Relaxed structures: Fm-3m RbCl(100) on Fm-3m CaO(100)

5 cells of RbCl(100) on 9 of CaO(100), with [031] along [011]; the film is strained by −1.9% and −1.9% in the plane and +0.6% along its normal. The learned potential PET-MAD placed the film on the substrate, for up to three pairs of terminations. DFT then relaxed up to 6 Å on each side of the interface, with the rest of the substrate held and the rest of the film rigid, and the same atoms of each slab alone.

The interface (72 Ca, 30 Cl, 72 O and 30 Rb atoms), relaxed in r2SCAN+rVV10:
204
Lattice="10.1675 0 0 0 10.1675 0 0 0 50.4" pbc="T T F"
Ca 1.696 1.692 7.041
Ca 5.085 1.692 7.041
Ca 8.474 1.692 7.041
Ca 1.696 5.081 7.041
Ca 5.085 5.081 7.041
Ca 8.474 5.081 7.041
Ca 1.696 8.47 7.041
Ca 5.085 8.47 7.041
Ca 8.474 8.47 7.041
O -0.001 3.386 7.072
O 3.389 3.386 7.072
O 6.778 3.386 7.072
O -0.001 6.775 7.072
O 3.389 6.775 7.072
O 6.778 6.775 7.072
O -0.001 10.165 7.072
O 3.389 10.165 7.072
O 6.778 10.165 7.072
O 1.694 1.694 9.417
O 5.083 1.694 9.417
O 8.472 1.694 9.417
Ca 0.001 3.388 9.407
Ca 3.39 3.388 9.407
Ca 6.779 3.388 9.407
O 1.694 5.084 9.417
O 5.083 5.084 9.417
O 8.472 5.084 9.417
Ca 0.001 6.777 9.407
Ca 3.39 6.777 9.407
Ca 6.779 6.777 9.407
O 1.694 8.473 9.417
O 5.083 8.473 9.417
O 8.472 8.473 9.417
Ca 0.001 10.166 9.407
Ca 3.39 10.166 9.407
Ca 6.779 10.166 9.407
O 0 0 11.798
O 3.389 0 11.798
O 6.778 0 11.798
Ca 1.695 1.695 11.798
Ca 5.084 1.695 11.798
Ca 8.473 1.695 11.798
O 0 3.389 11.798
O 3.389 3.389 11.798
O 6.778 3.389 11.798
Ca 1.695 5.084 11.798
Ca 5.084 5.084 11.798
Ca 8.473 5.084 11.798
O 0 6.778 11.798
O 3.389 6.778 11.798
O 6.778 6.778 11.798
Ca 1.695 8.473 11.798
Ca 5.084 8.473 11.798
Ca 8.473 8.473 11.798
Ca 0 0 14.195
Ca 3.389 0 14.195
Ca 6.778 0 14.195
O 1.695 1.695 14.195
O 5.084 1.695 14.195
O 8.473 1.695 14.195
Ca 0 3.389 14.195
Ca 3.389 3.389 14.195
Ca 6.778 3.389 14.195
O 1.695 5.084 14.195
O 5.084 5.084 14.195
O 8.473 5.084 14.195
Ca 0 6.778 14.195
Ca 3.389 6.778 14.195
Ca 6.778 6.778 14.195
O 1.695 8.473 14.195
O 5.084 8.473 14.195
O 8.473 8.473 14.195
O 0 0 16.591
O 3.389 0 16.591
O 6.778 0 16.591
Ca 1.695 1.695 16.591
Ca 5.084 1.695 16.591
Ca 8.473 1.695 16.591
O 0 3.389 16.591
O 3.389 3.389 16.591
O 6.778 3.389 16.591
Ca 1.695 5.084 16.591
Ca 5.084 5.084 16.591
Ca 8.473 5.084 16.591
O 0 6.778 16.591
O 3.389 6.778 16.591
O 6.778 6.778 16.591
Ca 1.695 8.473 16.591
Ca 5.084 8.473 16.591
Ca 8.473 8.473 16.591
Ca 0 0 18.988
Ca 3.389 0 18.988
Ca 6.778 0 18.988
O 1.695 1.695 18.988
O 5.084 1.695 18.988
O 8.473 1.695 18.988
Ca 0 3.389 18.988
Ca 3.389 3.389 18.988
Ca 6.778 3.389 18.988
O 1.695 5.084 18.988
O 5.084 5.084 18.988
O 8.473 5.084 18.988
Ca 0 6.778 18.988
Ca 3.389 6.778 18.988
Ca 6.778 6.778 18.988
O 1.695 8.473 18.988
O 5.084 8.473 18.988
O 8.473 8.473 18.988
Ca 5.084 5.084 21.343
O 0 0 21.351
O 6.771 0.015 21.4
Ca 1.707 1.694 21.371
Ca 5.073 1.677 21.396
Ca 8.473 1.707 21.371
O 0.015 3.398 21.399
O 3.38 3.392 21.379
O 6.776 3.38 21.379
Ca 1.677 5.096 21.395
Ca 8.492 5.073 21.395
O 3.392 6.788 21.378
O 6.788 6.776 21.378
O 10.153 6.771 21.4
Ca 1.694 8.462 21.371
Ca 5.095 8.492 21.394
Ca 8.462 8.473 21.372
O 3.398 10.153 21.4
Ca -0.001 0.001 23.626
O 5.082 5.085 23.618
O 1.712 1.659 23.688
O 8.508 1.715 23.688
Ca 3.381 3.415 23.699
Ca 6.753 3.384 23.7
Ca 3.415 6.787 23.697
Ca 6.785 6.752 23.696
O 1.661 8.457 23.69
O 8.454 8.507 23.691
Ca 6.807 0.042 23.817
O 5.043 1.715 23.781
Ca 0.043 3.362 23.814
O 8.454 5.042 23.778
O 1.716 5.127 23.777
Ca 10.127 6.806 23.821
O 5.128 8.453 23.775
Ca 3.363 10.126 23.818
Cl 7.126 0.942 26.861
Rb 4.139 2.035 26.899
Cl 0.98 3.063 26.861
Rb 8.155 4.101 26.905
Rb 2.072 6.05 26.904
Cl 9.249 7.09 26.858
Rb 6.089 8.119 26.893
Cl 3.098 9.21 26.859
Cl 5.117 5.076 27.038
Rb 0.032 10.16 26.979
Rb 7.136 1.01 30.174
Cl 4.089 2.02 30.172
Rb 1.046 3.048 30.174
Cl 8.165 4.053 30.174
Rb 5.11 5.075 30.24
Cl 2.055 6.097 30.173
Rb 9.174 7.101 30.173
Cl 6.132 8.129 30.168
Rb 3.084 9.139 30.173
Cl 0.027 10.158 30.181
Cl 7.145 1.008 33.47
Rb 4.094 2.025 33.47
Cl 1.044 3.042 33.47
Rb 8.161 4.059 33.47
Cl 5.111 5.075 33.47
Rb 2.061 6.092 33.47
Cl 9.178 7.109 33.47
Rb 6.128 8.126 33.47
Cl 3.078 9.142 33.47
Rb 0.027 10.159 33.47
Rb 7.145 1.008 36.766
Cl 4.094 2.025 36.766
Rb 1.044 3.042 36.766
Cl 8.161 4.059 36.766
Rb 5.111 5.075 36.766
Cl 2.061 6.092 36.766
Rb 9.178 7.109 36.766
Cl 6.128 8.126 36.766
Rb 3.078 9.142 36.766
Cl 0.027 10.159 36.766
Cl 7.152 1.013 40.073
Rb 4.104 2.03 40.061
Cl 1.051 3.046 40.073
Rb 8.171 4.063 40.061
Cl 5.118 5.08 40.073
Rb 2.071 6.097 40.061
Cl 9.185 7.113 40.073
Rb 6.138 8.13 40.061
Cl 3.085 9.147 40.073
Rb 0.037 10.164 40.061
Rb 7.147 1.008 43.333
Cl 4.096 2.026 43.336
Rb 1.046 3.042 43.333
Cl 8.163 4.059 43.336
Rb 5.113 5.075 43.333
Cl 2.062 6.093 43.336
Rb 9.18 7.109 43.333
Cl 6.129 8.126 43.336
Rb 3.08 9.142 43.333
Cl 0.029 10.16 43.336

The strained slab of Fm-3m RbCl(100) alone (30 Cl and 30 Rb atoms), relaxed in r2SCAN+rVV10:
60
Lattice="10.1675 0 0 0 10.1675 0 0 0 30.24" pbc="T T F"
Cl 7.158 1.006 6.901
Rb 4.109 2.018 6.915
Cl 1.058 3.035 6.913
Rb 8.175 4.054 6.912
Cl 5.124 5.074 6.907
Rb 2.069 6.089 6.927
Cl 9.195 7.104 6.903
Rb 6.151 8.122 6.898
Cl 3.09 9.139 6.913
Rb 0.042 10.155 6.917
Rb 7.159 1.005 10.176
Cl 4.108 2.027 10.173
Rb 1.06 3.041 10.181
Cl 8.173 4.055 10.169
Rb 5.127 5.075 10.178
Cl 2.067 6.095 10.177
Rb 9.187 7.107 10.176
Cl 6.138 8.124 10.167
Rb 3.09 9.144 10.185
Cl 0.036 10.156 10.177
Cl 7.145 1.009 13.476
Rb 4.095 2.026 13.476
Cl 1.045 3.043 13.476
Rb 8.162 4.059 13.476
Cl 5.112 5.076 13.476
Rb 2.062 6.093 13.476
Cl 9.179 7.11 13.476
Rb 6.128 8.126 13.476
Cl 3.078 9.143 13.476
Rb 0.028 10.16 13.476
Rb 7.145 1.009 16.771
Cl 4.095 2.026 16.771
Rb 1.045 3.043 16.771
Cl 8.162 4.059 16.771
Rb 5.112 5.076 16.771
Cl 2.062 6.093 16.771
Rb 9.179 7.11 16.771
Cl 6.128 8.126 16.771
Rb 3.078 9.143 16.771
Cl 0.028 10.16 16.771
Cl 7.153 1.014 20.078
Rb 4.105 2.03 20.067
Cl 1.052 3.047 20.078
Rb 8.172 4.064 20.067
Cl 5.119 5.081 20.078
Rb 2.072 6.098 20.067
Cl 9.186 7.114 20.078
Rb 6.139 8.131 20.067
Cl 3.086 9.148 20.078
Rb 0.038 10.165 20.067
Rb 7.148 1.009 23.339
Cl 4.096 2.026 23.342
Rb 1.047 3.042 23.339
Cl 8.163 4.06 23.342
Rb 5.114 5.076 23.339
Cl 2.063 6.093 23.342
Rb 9.181 7.109 23.339
Cl 6.13 8.127 23.342
Rb 3.081 9.143 23.339
Cl 0.029 10.16 23.342
